Relaxed structures: Pm-3m YAg(110) on F-43m TiPtGe(110)

4 cells of YAg(110) on 3 of TiPtGe(110), with [001] along [1-1-2]; the film is strained by +0.7% and +0.7% in the plane and −0.6% along its normal. The learned potential PET-MAD placed the film on the substrate, for up to three pairs of terminations. DFT then relaxed up to 6 Å on each side of the interface, with the rest of the substrate held and the rest of the film rigid, and the same atoms of each slab alone.

The interface (20 Ag, 33 Ge, 33 Pt, 33 Ti and 20 Y atoms), relaxed in r2SCAN+rVV10:
139
Lattice="4.1981 5.937 0 -8.3962 5.937 0 0 0 48" pbc="T T F"
Ge -4.197 2.986 7.212
Ge 0.001 2.986 7.212
Ge -4.197 8.923 7.212
Ti -4.196 5.911 7.305
Ti 0.002 5.911 7.305
Ti -4.196 11.848 7.305
Pt -2.098 4.435 7.378
Pt 2.1 4.435 7.378
Pt -2.098 10.372 7.378
Ti -2.098 2.956 9.334
Ti -6.296 8.893 9.334
Ti -2.098 8.893 9.334
Pt -0.002 1.472 9.369
Ge -6.296 5.959 9.373
Ge -2.098 5.959 9.373
Ge 2.1 5.959 9.373
Pt -4.2 7.409 9.369
Pt -0.002 7.409 9.369
Pt -6.299 4.459 11.438
Pt -2.101 4.459 11.438
Pt 2.098 4.459 11.438
Ti 0.001 0.004 11.453
Ge -4.198 2.973 11.453
Ge 0 2.973 11.453
Ti -4.197 5.941 11.453
Ti 0.001 5.941 11.453
Ge -4.198 8.91 11.453
Pt 0 1.484 13.537
Ti -2.099 2.969 13.537
Ti 2.099 2.969 13.537
Ge -6.297 5.937 13.537
Ge -2.099 5.937 13.537
Ge 2.099 5.937 13.537
Pt -4.198 7.421 13.537
Pt 0 7.421 13.537
Ti -2.099 8.905 13.537
Ti 0 0 15.636
Ge -4.198 2.969 15.636
Ge 0 2.969 15.636
Pt -6.297 4.453 15.636
Pt -2.099 4.453 15.636
Pt 2.099 4.453 15.636
Ti -4.198 5.937 15.636
Ti 0 5.937 15.636
Ge -4.198 8.905 15.636
Pt 0 1.484 17.735
Ti -2.099 2.969 17.735
Ti 2.099 2.969 17.735
Ge -6.297 5.937 17.735
Ge -2.099 5.937 17.735
Ge 2.099 5.937 17.735
Pt -4.198 7.421 17.735
Pt 0 7.421 17.735
Ti -2.099 8.905 17.735
Ti 0 0 19.834
Ge -4.198 2.969 19.834
Ge 0 2.969 19.834
Pt -6.297 4.453 19.834
Pt -2.099 4.453 19.834
Pt 2.099 4.453 19.834
Ti -4.198 5.937 19.834
Ti 0 5.937 19.834
Ge -4.198 8.905 19.834
Pt 0 1.484 21.933
Ti -2.099 2.969 21.933
Ti 2.099 2.969 21.933
Ge -6.297 5.937 21.933
Ge -2.099 5.937 21.933
Ge 2.099 5.937 21.933
Pt -4.198 7.421 21.933
Pt 0 7.421 21.933
Ti -2.099 8.905 21.933
Ge -4.202 2.991 24.011
Ge -0.005 2.985 24.006
Pt 2.096 4.442 24.042
Pt -2.104 4.472 24.014
Ti -4.213 5.946 24.036
Ti -0.001 5.941 24.02
Ge -4.204 8.899 24.046
Pt -2.105 10.386 24.048
Ti -4.202 11.856 24.013
Pt -0.017 1.471 26.047
Ti -2.088 3.006 26.102
Ge 2.076 5.918 26.12
Ge -2.103 6.009 26.072
Pt -4.225 7.418 26.136
Pt 0.014 7.447 26.073
Ti 2.058 2.971 26.179
Ge -6.302 5.928 26.152
Ti -2.106 8.926 26.178
Pt -2.048 4.593 28.13
Ti 0.078 5.941 28.146
Ti 4.115 5.92 28.088
Ge -0.135 2.888 28.239
Ge -4.121 2.953 28.211
Pt 2.083 4.414 28.322
Ti -4.232 5.886 28.273
Ge -4.199 8.72 28.314
Pt -2.192 10.438 28.283
Ag 2.386 6.914 30.259
Y -6.866 7.61 30.273
Y -1.274 7.615 30.419
Ag 0.499 4.698 30.739
Y -4.439 10.257 30.734
Y -2.586 4.062 30.763
Ag -4.054 7.176 30.817
Ag -5.618 4.732 30.923
Ag -1.338 5.926 33.084
Y 1.693 5.898 33.122
Ag -7.628 6.035 33.123
Ag -5.785 8.69 33.072
Ag -3.767 2.744 33.166
Y -0.437 2.902 33.233
Y -4.558 5.851 33.33
Y -2.585 8.877 33.308
Ag -1.49 1.417 35.713
Ag -5.688 4.386 35.713
Y -2.539 4.386 35.713
Ag 0.609 4.386 35.713
Y -6.737 7.354 35.713
Ag -3.589 7.354 35.713
Y -0.44 7.354 35.713
Y -4.638 10.323 35.713
Y -0.445 2.904 38.23
Y -4.643 5.872 38.23
Y 1.654 5.872 38.23
Y -2.544 8.84 38.23
Ag -3.594 2.907 38.333
Ag -7.792 5.875 38.333
Ag -1.495 5.875 38.333
Ag -5.693 8.844 38.333
Ag -1.493 1.423 40.587
Ag -5.691 4.391 40.587
Ag 0.606 4.392 40.587
Ag -3.592 7.36 40.587
Y -2.542 4.391 40.782
Y -6.74 7.36 40.782
Y -0.443 7.36 40.782
Y -4.641 10.328 40.782

The strained slab of Pm-3m YAg(110) alone (20 Ag and 20 Y atoms), relaxed in r2SCAN+rVV10:
40
Lattice="4.1981 5.937 0 -8.3962 5.937 0 0 0 24" pbc="T T F"
Y -2.589 4.412 6.955
Y -6.787 7.381 6.955
Y -0.49 7.381 6.955
Y -4.688 10.349 6.955
Ag -1.54 1.444 7.165
Ag -5.738 4.412 7.165
Ag 0.559 4.412 7.165
Ag -3.639 7.381 7.165
Ag -3.64 2.928 9.406
Ag -7.838 5.897 9.406
Ag -1.541 5.897 9.406
Ag -5.739 8.865 9.406
Y -0.49 2.927 9.523
Y -4.688 5.895 9.523
Y 1.609 5.895 9.523
Y -2.589 8.864 9.523
Ag -1.537 1.441 11.997
Ag -5.735 4.409 11.997
Y -2.587 4.409 11.997
Ag 0.562 4.409 11.997
Y -6.785 7.378 11.997
Ag -3.636 7.378 11.997
Y -0.488 7.378 11.997
Y -4.686 10.346 11.997
Y -0.492 2.927 14.514
Y -4.69 5.895 14.514
Y 1.607 5.895 14.514
Y -2.591 8.864 14.514
Ag -3.641 2.93 14.617
Ag -7.839 5.899 14.617
Ag -1.542 5.899 14.617
Ag -5.74 8.867 14.617
Ag -1.541 1.446 16.87
Ag -5.739 4.415 16.87
Ag 0.558 4.415 16.87
Ag -3.64 7.383 16.87
Y -2.59 4.415 17.066
Y -6.788 7.383 17.066
Y -0.491 7.383 17.066
Y -4.689 10.351 17.066
